Relaxed structures: Fm-3m CaS(100) on P63/m LaBr3(10-10)

9 cells of CaS(100) on 4 of LaBr3(10-10), with [01-3] along [0001]; the film is strained by +2.5% and −3.4% in the plane and +0.4% along its normal. The learned potential PET-MAD placed the film on the substrate, for up to three pairs of terminations. DFT then relaxed up to 6 Å on each side of the interface, with the rest of the substrate held and the rest of the film rigid, and the same atoms of each slab alone.

The interface (72 Br, 63 Ca, 24 La and 63 S atoms), relaxed in r2SCAN+rVV10:
222
Lattice="-9.0303 0 0 -4.5152 -15.9461 0 0 0 53.76" pbc="T T F"
Br -7.9 -11.011 7.177
Br -3.385 -11.011 7.177
Br -7.9 -3.038 7.177
Br -3.385 -3.038 7.177
Br -12.415 -14.121 8.644
Br -7.9 -14.121 8.644
Br -7.9 -6.148 8.644
Br -3.385 -6.148 8.644
La -10.155 -11.942 8.959
La -5.64 -11.942 8.959
La -5.64 -3.969 8.959
La -1.125 -3.969 8.959
Br -10.155 -8.866 9.254
Br -5.64 -8.866 9.254
Br -5.64 -0.893 9.254
Br -1.125 -0.893 9.254
Br -7.902 -11.131 10.915
Br -3.386 -11.131 10.915
Br -7.902 -3.158 10.915
Br -3.386 -3.158 10.915
La -7.902 -8 11.193
La -3.387 -8 11.193
La -7.902 -0.027 11.193
La -3.387 -0.027 11.193
Br -10.161 -13.881 11.433
Br -5.645 -13.881 11.433
Br -10.161 -5.908 11.433
Br -5.645 -5.908 11.433
Br -10.159 -9.234 12.901
Br -5.644 -9.234 12.901
Br -5.644 -1.261 12.901
Br -1.129 -1.261 12.901
Br -12.417 -14.685 14.092
Br -7.902 -14.685 14.092
Br -7.902 -6.712 14.092
Br -3.386 -6.712 14.092
Br -7.902 -10.081 15.559
Br -3.386 -10.081 15.559
Br -7.902 -2.108 15.559
Br -3.386 -2.108 15.559
La -10.159 -7.973 15.798
La -5.644 -7.973 15.798
La -5.644 0 15.798
La -1.129 0 15.798
Br -10.159 -12.807 16.154
Br -5.644 -12.807 16.154
Br -10.159 -4.833 16.154
Br -5.644 -4.833 16.154
Br -12.417 -15.099 17.744
Br -7.902 -15.099 17.744
Br -7.902 -7.126 17.744
Br -3.386 -7.126 17.744
La -7.902 -11.96 18.1
La -3.386 -11.96 18.1
La -7.902 -3.987 18.1
La -3.386 -3.987 18.1
Br -10.159 -9.851 18.339
Br -5.644 -9.851 18.339
Br -5.644 -1.878 18.339
Br -1.129 -1.878 18.339
Br -10.159 -13.221 19.806
Br -5.644 -13.221 19.806
Br -10.159 -5.248 19.806
Br -5.644 -5.248 19.806
Br -7.902 -10.698 20.997
Br -3.386 -10.698 20.997
Br -7.902 -2.725 20.997
Br -3.386 -2.725 20.997
Br -12.401 -14.035 22.457
Br -7.913 -14.04 22.463
Br -7.888 -6.063 22.469
Br -3.399 -6.058 22.453
La -10.154 -11.929 22.706
La -5.649 -11.932 22.706
La -5.648 -3.951 22.719
La -1.126 -3.963 22.702
Br -10.155 -8.782 22.938
Br -5.659 -8.787 22.926
Br -5.639 -0.817 22.941
Br -1.139 -0.807 22.946
Br -7.916 -11.07 24.64
Br -3.379 -11.089 24.633
Br -7.931 -3.105 24.633
Br -3.362 -3.103 24.656
La -12.418 -15.931 24.893
La -7.907 -7.967 24.928
La -3.4 -7.989 24.861
La -3.388 -0.009 24.911
Br -10.136 -13.81 25.335
Br -5.657 -13.771 25.264
Br -10.166 -5.828 25.282
Br -5.635 -5.822 25.319
Br -5.655 -9.059 26.562
Br -10.205 -9.047 26.589
Br -5.7 -1.155 26.554
Br -1.108 -0.972 26.621
S -11.528 -14.775 29.418
S -5.987 -13.009 29.444
S -7.508 -7.675 29.437
S -1.991 -5.921 29.437
Ca -5.241 -15.678 29.544
S -9.483 -11.251 29.505
Ca -6.725 -10.35 29.53
S -5.48 -4.159 29.471
Ca -6.238 -1.498 29.547
S -3.473 -0.588 29.485
Ca -8.749 -13.883 29.577
Ca -12.249 -12.116 29.562
S -3.945 -9.464 29.558
Ca -10.251 -8.582 29.57
Ca -4.74 -6.812 29.572
Ca -8.244 -5.026 29.572
Ca -2.725 -3.264 29.559
S -8.978 -2.401 29.556
S -5.232 -15.663 32.346
Ca -11.511 -14.785 32.313
S -8.749 -13.897 32.35
Ca -5.984 -13.007 32.312
S -12.256 -12.131 32.349
Ca -9.493 -11.235 32.328
S -6.735 -10.349 32.336
Ca -3.973 -9.467 32.346
Ca -7.492 -7.696 32.323
Ca -1.975 -5.922 32.317
Ca -5.486 -4.147 32.321
S -2.728 -3.266 32.345
Ca -8.992 -2.378 32.344
S -6.229 -1.487 32.349
Ca -3.474 -0.605 32.328
S -10.241 -8.573 32.362
S -4.736 -6.807 32.35
S -8.246 -5.044 32.352
Ca -5.232 -15.666 35.179
S -11.503 -14.781 35.179
Ca -8.744 -13.895 35.179
S -5.984 -13.009 35.179
Ca -12.255 -12.123 35.179
S -9.496 -11.237 35.179
Ca -6.737 -10.351 35.179
S -3.978 -9.465 35.179
Ca -10.249 -8.579 35.179
S -7.49 -7.693 35.179
Ca -4.73 -6.807 35.179
S -1.971 -5.921 35.179
Ca -8.242 -5.036 35.179
S -5.483 -4.15 35.179
Ca -2.724 -3.264 35.179
S -8.995 -2.378 35.179
Ca -6.235 -1.492 35.179
S -3.476 -0.606 35.179
S -5.232 -15.666 38.033
Ca -11.503 -14.781 38.033
S -8.744 -13.895 38.033
Ca -5.984 -13.009 38.033
S -12.255 -12.123 38.033
Ca -9.496 -11.237 38.033
S -6.737 -10.351 38.033
Ca -3.978 -9.465 38.033
S -10.249 -8.579 38.033
Ca -7.49 -7.693 38.033
S -4.73 -6.807 38.033
Ca -1.971 -5.921 38.033
S -8.242 -5.036 38.033
Ca -5.483 -4.15 38.033
S -2.724 -3.264 38.033
Ca -8.995 -2.378 38.033
S -6.235 -1.492 38.033
Ca -3.476 -0.606 38.033
Ca -5.232 -15.666 40.886
S -11.503 -14.781 40.886
Ca -8.744 -13.895 40.886
S -5.984 -13.009 40.886
Ca -12.255 -12.123 40.886
S -9.496 -11.237 40.886
Ca -6.737 -10.351 40.886
S -3.978 -9.465 40.886
Ca -10.249 -8.579 40.886
S -7.49 -7.693 40.886
Ca -4.73 -6.807 40.886
S -1.971 -5.921 40.886
Ca -8.242 -5.036 40.886
S -5.483 -4.15 40.886
Ca -2.724 -3.264 40.886
S -8.995 -2.378 40.886
Ca -6.235 -1.492 40.886
S -3.476 -0.606 40.886
S -5.233 -15.666 43.712
Ca -11.5 -14.78 43.748
S -8.745 -13.894 43.712
Ca -5.981 -13.008 43.748
S -12.257 -12.122 43.712
Ca -9.493 -11.236 43.748
S -6.738 -10.35 43.712
Ca -3.975 -9.464 43.748
S -10.25 -8.579 43.712
Ca -7.487 -7.693 43.748
S -4.731 -6.807 43.712
Ca -1.968 -5.921 43.748
S -8.243 -5.035 43.712
Ca -5.48 -4.149 43.748
S -2.724 -3.263 43.712
Ca -8.992 -2.377 43.748
S -6.236 -1.491 43.712
Ca -3.473 -0.605 43.748
Ca -5.231 -15.667 46.509
Ca -8.742 -13.895 46.509
Ca -12.254 -12.123 46.509
Ca -6.736 -10.351 46.509
Ca -10.248 -8.58 46.509
Ca -4.729 -6.808 46.509
Ca -8.241 -5.036 46.509
Ca -2.722 -3.264 46.509
Ca -6.234 -1.492 46.509
S -11.502 -14.78 46.593
S -5.984 -13.008 46.593
S -9.496 -11.236 46.593
S -3.977 -9.465 46.593
S -7.489 -7.693 46.593
S -1.97 -5.921 46.593
S -5.482 -4.149 46.593
S -8.994 -2.377 46.593
S -3.475 -0.606 46.593

The strained slab of Fm-3m CaS(100) alone (63 Ca and 63 S atoms), relaxed in r2SCAN+rVV10:
126
Lattice="-9.0303 0 0 -4.5152 -15.9461 0 0 0 30.24" pbc="T T F"
S -11.5 -14.783 6.558
S -5.981 -13.011 6.558
S -9.493 -11.239 6.558
S -3.975 -9.468 6.558
S -7.486 -7.696 6.558
S -1.968 -5.924 6.558
S -5.48 -4.152 6.558
S -8.992 -2.38 6.558
S -3.473 -0.609 6.558
Ca -5.229 -15.669 6.653
Ca -8.74 -13.897 6.653
Ca -12.252 -12.125 6.653
Ca -6.734 -10.354 6.653
Ca -10.245 -8.582 6.653
Ca -4.727 -6.81 6.653
Ca -8.239 -5.038 6.653
Ca -2.72 -3.266 6.653
Ca -6.232 -1.494 6.653
S -5.229 -15.669 9.434
Ca -11.5 -14.783 9.412
S -8.741 -13.897 9.434
Ca -5.981 -13.011 9.412
S -12.252 -12.125 9.434
Ca -9.493 -11.239 9.412
S -6.734 -10.353 9.434
Ca -3.974 -9.467 9.412
S -10.246 -8.582 9.434
Ca -7.486 -7.696 9.412
S -4.727 -6.81 9.434
Ca -1.968 -5.924 9.412
S -8.239 -5.038 9.434
Ca -5.479 -4.152 9.412
S -2.72 -3.266 9.434
Ca -8.991 -2.38 9.412
S -6.232 -1.494 9.434
Ca -3.473 -0.609 9.412
Ca -5.228 -15.669 12.266
S -11.499 -14.783 12.266
Ca -8.74 -13.897 12.266
S -5.981 -13.011 12.266
Ca -12.252 -12.125 12.266
S -9.492 -11.239 12.266
Ca -6.733 -10.353 12.266
S -3.974 -9.467 12.266
Ca -10.245 -8.582 12.266
S -7.486 -7.696 12.266
Ca -4.727 -6.81 12.266
S -1.967 -5.924 12.266
Ca -8.238 -5.038 12.266
S -5.479 -4.152 12.266
Ca -2.72 -3.266 12.266
S -8.991 -2.38 12.266
Ca -6.232 -1.494 12.266
S -3.472 -0.609 12.266
S -5.228 -15.669 15.12
Ca -11.499 -14.783 15.12
S -8.74 -13.897 15.12
Ca -5.981 -13.011 15.12
S -12.252 -12.125 15.12
Ca -9.492 -11.239 15.12
S -6.733 -10.353 15.12
Ca -3.974 -9.467 15.12
S -10.245 -8.582 15.12
Ca -7.486 -7.696 15.12
S -4.727 -6.81 15.12
Ca -1.967 -5.924 15.12
S -8.238 -5.038 15.12
Ca -5.479 -4.152 15.12
S -2.72 -3.266 15.12
Ca -8.991 -2.38 15.12
S -6.232 -1.494 15.12
Ca -3.472 -0.609 15.12
Ca -5.228 -15.669 17.974
S -11.499 -14.783 17.974
Ca -8.74 -13.897 17.974
S -5.981 -13.011 17.974
Ca -12.252 -12.125 17.974
S -9.492 -11.239 17.974
Ca -6.733 -10.353 17.974
S -3.974 -9.467 17.974
Ca -10.245 -8.582 17.974
S -7.486 -7.696 17.974
Ca -4.727 -6.81 17.974
S -1.967 -5.924 17.974
Ca -8.238 -5.038 17.974
S -5.479 -4.152 17.974
Ca -2.72 -3.266 17.974
S -8.991 -2.38 17.974
Ca -6.232 -1.494 17.974
S -3.472 -0.609 17.974
S -5.229 -15.668 20.8
Ca -11.496 -14.782 20.835
S -8.741 -13.896 20.8
Ca -5.978 -13.01 20.835
S -12.253 -12.125 20.8
Ca -9.49 -11.239 20.835
S -6.734 -10.353 20.8
Ca -3.971 -9.467 20.835
S -10.246 -8.581 20.8
Ca -7.483 -7.695 20.835
S -4.728 -6.809 20.8
Ca -1.964 -5.923 20.835
S -8.239 -5.037 20.8
Ca -5.476 -4.151 20.835
S -2.721 -3.266 20.8
Ca -8.988 -2.38 20.835
S -6.233 -1.494 20.8
Ca -3.469 -0.608 20.835
Ca -5.227 -15.669 23.596
Ca -8.739 -13.897 23.596
Ca -12.251 -12.126 23.596
Ca -6.732 -10.354 23.596
Ca -10.244 -8.582 23.596
Ca -4.725 -6.81 23.596
Ca -8.237 -5.038 23.596
Ca -2.719 -3.267 23.596
Ca -6.23 -1.495 23.596
S -11.499 -14.782 23.68
S -5.98 -13.011 23.68
S -9.492 -11.239 23.68
S -3.973 -9.467 23.68
S -7.485 -7.695 23.68
S -1.967 -5.924 23.68
S -5.478 -4.152 23.68
S -8.99 -2.38 23.68
S -3.472 -0.608 23.68
